Relaxed crystal structures

Cs2CuB2O5 (Cc), relaxed in r2SCAN:
{"group": "Cc", "cell": {"a": 10.118, "b": 10.313, "c": 6.093, "beta": 94.39}, "sites": [["Cs", "4a", 0.382, 0.8717, 0.525], ["Cs", "4a", 0.1387, 0.6368, 0.537], ["Cu", "4a", -0.0149, 0.0116, 0.2805], ["B", "4a", 0.1722, 0.8611, 0.0437], ["B", "4a", 0.3429, 0.6856, 0.0145], ["O", "4a", 0.1525, 0.9294, 0.228], ["O", "4a", 0.0807, 0.8286, 0.8772], ["O", "4a", 0.3068, 0.8194, 0.0265], ["O", "4a", 0.3194, 0.6073, 0.1871], ["O", "4a", 0.3993, 0.6521, 0.8279]]}

Pb4CuO5 (C2/m), relaxed in r2SCAN:
{"group": "C2/m", "cell": {"a": 19.704, "b": 5.613, "c": 7.649, "beta": 104.08}, "sites": [["Pb", "4i", 0.1949, 0, 0.841], ["Pb", "4i", 0.1037, 0.5, 0.5653], ["Pb", "4i", 0.0037, 0, 0.7618], ["Pb", "4i", 0.0963, 0.5, 0.0377], ["Cu", "4f", 0.25, 0.25, 0.5], ["O", "4g", 0, 0.2505, 0], ["O", "8j", 0.1016, 0.2504, 0.7963], ["O", "4i", 0.1906, 0, 0.5558], ["O", "4i", 0.2162, 0.5, 0.6324]]}

PbBi2CuO5 (P-1), relaxed in r2SCAN:
{"group": "P-1", "cell": {"a": 6.328, "b": 8.911, "c": 5.821, "alpha": 94.9, "beta": 104.67, "gamma": 91.49}, "sites": [["Bi", "2i", 0.4796, 0.8917, 0.7335], ["Bi", "2i", 0.8395, 0.6578, 0.5314], ["Pb", "2i", 0.1871, 0.6732, 0.1171], ["Cu", "1a", 0, 0, 0], ["Cu", "1b", 0, 0, 0.5], ["O", "2i", 0.2994, 0.9458, 0.025], ["O", "2i", 0.0922, 0.2142, 0.1023], ["O", "2i", 0.0855, 0.7947, 0.4664], ["O", "2i", 0.3092, 0.0639, 0.5433], ["O", "2i", -0.0424, 0.496, 0.2535]]}

BaCuSi2O6 (Fmmm), relaxed in r2SCAN:
{"group": "Fmmm", "cell": {"a": 14.667, "b": 13.149, "c": 6.394}, "sites": [["Ba", "8g", 0.3175, 0, 0], ["Cu", "8f", 0.25, 0.25, 0.25], ["Si", "16o", 0.1023, 0.1233, 0], ["O", "8g", 0.09, 0, 0], ["O", "8h", 0, 0.1721, 0], ["O", "32p", 0.1604, 0.1445, 0.2105]]}
